Relaxed surfaces of TmMoNb3S8 (P63/mmc)

Miller indices refer to the conventional cell with roughly a = 6.7 Å, c = 13.7 Å. A slab's termination, or an adsorbate's site, needn't be the most stable one. Unless it was free, the lattice is the bulk crystal's, which may come from another functional.

A (0001) slab (4 Mo, 12 Nb, 32 S and 4 Tm atoms), relaxed in RPBE:
52
Lattice="6.7051 0 0 0 11.6136 0 0 0 29.1205" pbc="T T F"
Tm 0 11.587 7.992
S 1.696 1.004 9.536
S 5.009 1.004 9.536
S 0 3.893 9.505
S 0 9.617 9.533
S 3.353 9.667 9.473
S 3.353 3.939 9.573
S 1.712 6.739 9.56
S 4.994 6.739 9.56
Nb 1.657 2.957 11.105
Nb 5.048 2.957 11.105
Nb 0 5.795 11.106
Mo 3.353 5.816 11.127
Nb 1.729 8.697 11.09
Nb 4.976 8.697 11.09
Mo 0 11.602 11.076
Nb 3.353 11.55 11.093
S 1.665 0.962 12.634
S 5.04 0.962 12.634
S 0 9.677 12.63
S 0 3.881 12.703
S 3.353 3.89 12.687
S 1.681 6.777 12.683
S 5.024 6.777 12.683
S 3.353 9.679 12.701
Tm 3.353 5.831 14.57
Tm 0 11.589 14.55
S 0 1.917 16.433
S 3.353 1.925 16.417
S 0 7.742 16.42
S 1.671 10.643 16.437
S 5.034 10.643 16.437
S 1.687 4.845 16.486
S 5.018 4.845 16.486
S 3.353 7.743 16.49
Nb 3.353 0.012 18.015
Nb 1.695 2.85 18.015
Nb 5.01 2.85 18.015
Mo 3.353 5.818 18.044
Nb 0 5.87 18.028
Nb 1.623 8.724 18.03
Nb 5.082 8.724 18.03
Mo 0 11.604 17.993
S 0 1.867 19.548
S 3.353 1.914 19.615
S 1.657 4.803 19.584
S 5.048 4.803 19.584
S 0 7.754 19.648
S 3.353 7.804 19.587
S 1.641 10.682 19.561
S 5.064 10.682 19.561
Tm 3.353 5.833 21.129

A (0001) slab with O added as an adsorbate (4 Mo, 12 Nb, 1 O, 32 S and 4 Tm atoms), relaxed in RPBE with the first 43 atoms held:
53
Lattice="6.7051 0 0 0 11.6136 0 0 0 29.1205" pbc="T T F"
Tm 0 11.587 6.742
S 3.353 9.667 8.223
S 1.696 1.004 8.286
S 5.009 1.004 8.286
S 0 3.893 8.255
S 3.353 3.939 8.323
S 1.712 6.739 8.31
S 4.994 6.739 8.31
S 0 9.617 8.283
Nb 1.729 8.697 9.84
Nb 4.976 8.697 9.84
Mo 0 11.602 9.826
Nb 3.353 11.55 9.843
Nb 1.657 2.957 9.855
Nb 5.048 2.957 9.855
Nb 0 5.795 9.856
Mo 3.353 5.816 9.877
S 1.665 0.962 11.384
S 5.04 0.962 11.384
S 3.353 3.89 11.437
S 1.681 6.777 11.433
S 5.024 6.777 11.433
S 0 9.677 11.38
S 0 3.881 11.453
S 3.353 9.679 11.451
Tm 3.353 5.831 13.32
Tm 0 11.589 13.3
S 0 1.917 15.183
S 3.353 1.925 15.167
S 1.687 4.845 15.236
S 5.018 4.845 15.236
S 0 7.742 15.17
S 3.353 7.743 15.24
S 1.671 10.643 15.187
S 5.034 10.643 15.187
Mo 0 11.604 16.743
Nb 3.353 0.012 16.765
Nb 1.695 2.85 16.765
Nb 5.01 2.85 16.765
Mo 3.353 5.818 16.794
Nb 0 5.87 16.778
Nb 1.623 8.724 16.78
Nb 5.082 8.724 16.78
S 0.001 1.879 18.295
S 3.356 1.912 18.339
S 1.689 4.816 18.324
S 5.019 4.838 18.299
S 3.364 7.765 18.318
S 1.644 10.673 18.306
S 5.061 10.675 18.304
S 6.703 7.762 18.394
Tm 2.006 6.624 20.38
O 3.202 6.338 21.728

A (0001) slab (4 Mo, 12 Nb, 32 S and 4 Tm atoms), relaxed in RPBE with the first 43 atoms held:
52
Lattice="6.7051 0 0 0 11.6136 0 0 0 29.1205" pbc="T T F"
Tm 0 11.587 6.742
S 3.353 9.667 8.223
S 1.696 1.004 8.286
S 5.009 1.004 8.286
S 0 3.893 8.255
S 3.353 3.939 8.323
S 1.712 6.739 8.31
S 4.994 6.739 8.31
S 0 9.617 8.283
Nb 1.729 8.697 9.84
Nb 4.976 8.697 9.84
Mo 0 11.602 9.826
Nb 3.353 11.55 9.843
Nb 1.657 2.957 9.855
Nb 5.048 2.957 9.855
Nb 0 5.795 9.856
Mo 3.353 5.816 9.877
S 1.665 0.962 11.384
S 5.04 0.962 11.384
S 3.353 3.89 11.437
S 1.681 6.777 11.433
S 5.024 6.777 11.433
S 0 9.677 11.38
S 0 3.881 11.453
S 3.353 9.679 11.451
Tm 3.353 5.831 13.32
Tm 0 11.589 13.3
S 0 1.917 15.183
S 3.353 1.925 15.167
S 1.687 4.845 15.236
S 5.018 4.845 15.236
S 0 7.742 15.17
S 3.353 7.743 15.24
S 1.671 10.643 15.187
S 5.034 10.643 15.187
Mo 0 11.604 16.743
Nb 3.353 0.012 16.765
Nb 1.695 2.85 16.765
Nb 5.01 2.85 16.765
Mo 3.353 5.818 16.794
Nb 0 5.87 16.778
Nb 1.623 8.724 16.78
Nb 5.082 8.724 16.78
S 6.697 1.872 18.303
S 1.693 4.721 18.32
S 5.01 4.826 18.33
S 3.43 7.801 18.323
S 1.644 10.685 18.321
S 5.062 10.693 18.314
S 3.36 1.907 18.366
S 6.633 7.809 18.426
Tm 1.721 6.73 19.684

A (0001) slab with CO added as an adsorbate (1 C, 4 Mo, 12 Nb, 1 O, 32 S and 4 Tm atoms), relaxed in RPBE with the first 43 atoms held:
54
Lattice="6.7051 0 0 0 11.6136 0 0 0 29.1205" pbc="T T F"
Tm 0 11.587 6.742
S 3.353 9.667 8.223
S 1.696 1.004 8.286
S 5.009 1.004 8.286
S 0 3.893 8.255
S 3.353 3.939 8.323
S 1.712 6.739 8.31
S 4.994 6.739 8.31
S 0 9.617 8.283
Nb 1.729 8.697 9.84
Nb 4.976 8.697 9.84
Mo 0 11.602 9.826
Nb 3.353 11.55 9.843
Nb 1.657 2.957 9.855
Nb 5.048 2.957 9.855
Nb 0 5.795 9.856
Mo 3.353 5.816 9.877
S 1.665 0.962 11.384
S 5.04 0.962 11.384
S 3.353 3.89 11.437
S 1.681 6.777 11.433
S 5.024 6.777 11.433
S 0 9.677 11.38
S 0 3.881 11.453
S 3.353 9.679 11.451
Tm 3.353 5.831 13.32
Tm 0 11.589 13.3
S 0 1.917 15.183
S 3.353 1.925 15.167
S 1.687 4.845 15.236
S 5.018 4.845 15.236
S 0 7.742 15.17
S 3.353 7.743 15.24
S 1.671 10.643 15.187
S 5.034 10.643 15.187
Mo 0 11.604 16.743
Nb 3.353 0.012 16.765
Nb 1.695 2.85 16.765
Nb 5.01 2.85 16.765
Mo 3.353 5.818 16.794
Nb 0 5.87 16.778
Nb 1.623 8.724 16.78
Nb 5.082 8.724 16.78
S 0 1.87 18.299
S 1.664 4.813 18.34
S 5.041 4.813 18.34
S 3.353 7.791 18.34
S 1.641 10.679 18.309
S 5.064 10.679 18.309
S 3.353 1.912 18.362
S 0 7.758 18.398
Tm 3.353 5.833 19.956
C 3.358 5.729 22.432
O 3.359 5.675 23.588

A (0001) slab with CO added as an adsorbate (1 C, 4 Mo, 12 Nb, 1 O, 32 S and 4 Tm atoms), relaxed in RPBE with the first 43 atoms held:
54
Lattice="6.7051 0 0 0 11.6136 0 0 0 29.1205" pbc="T T F"
Tm 0 11.587 6.742
S 3.353 9.667 8.223
S 1.696 1.004 8.286
S 5.009 1.004 8.286
S 0 3.893 8.255
S 3.353 3.939 8.323
S 1.712 6.739 8.31
S 4.994 6.739 8.31
S 0 9.617 8.283
Nb 1.729 8.697 9.84
Nb 4.976 8.697 9.84
Mo 0 11.602 9.826
Nb 3.353 11.55 9.843
Nb 1.657 2.957 9.855
Nb 5.048 2.957 9.855
Nb 0 5.795 9.856
Mo 3.353 5.816 9.877
S 1.665 0.962 11.384
S 5.04 0.962 11.384
S 3.353 3.89 11.437
S 1.681 6.777 11.433
S 5.024 6.777 11.433
S 0 9.677 11.38
S 0 3.881 11.453
S 3.353 9.679 11.451
Tm 3.353 5.831 13.32
Tm 0 11.589 13.3
S 0 1.917 15.183
S 3.353 1.925 15.167
S 1.687 4.845 15.236
S 5.018 4.845 15.236
S 0 7.742 15.17
S 3.353 7.743 15.24
S 1.671 10.643 15.187
S 5.034 10.643 15.187
Mo 0 11.604 16.743
Nb 3.353 0.012 16.765
Nb 1.695 2.85 16.765
Nb 5.01 2.85 16.765
Mo 3.353 5.818 16.794
Nb 0 5.87 16.778
Nb 1.623 8.724 16.78
Nb 5.082 8.724 16.78
S 6.7 1.873 18.301
S 1.698 4.733 18.322
S 5.014 4.831 18.321
S 3.427 7.792 18.327
S 1.644 10.681 18.316
S 5.061 10.691 18.311
S 3.359 1.906 18.358
S 6.633 7.807 18.418
Tm 1.713 6.742 19.764
C 1.619 6.871 22.277
O 1.577 6.934 23.427
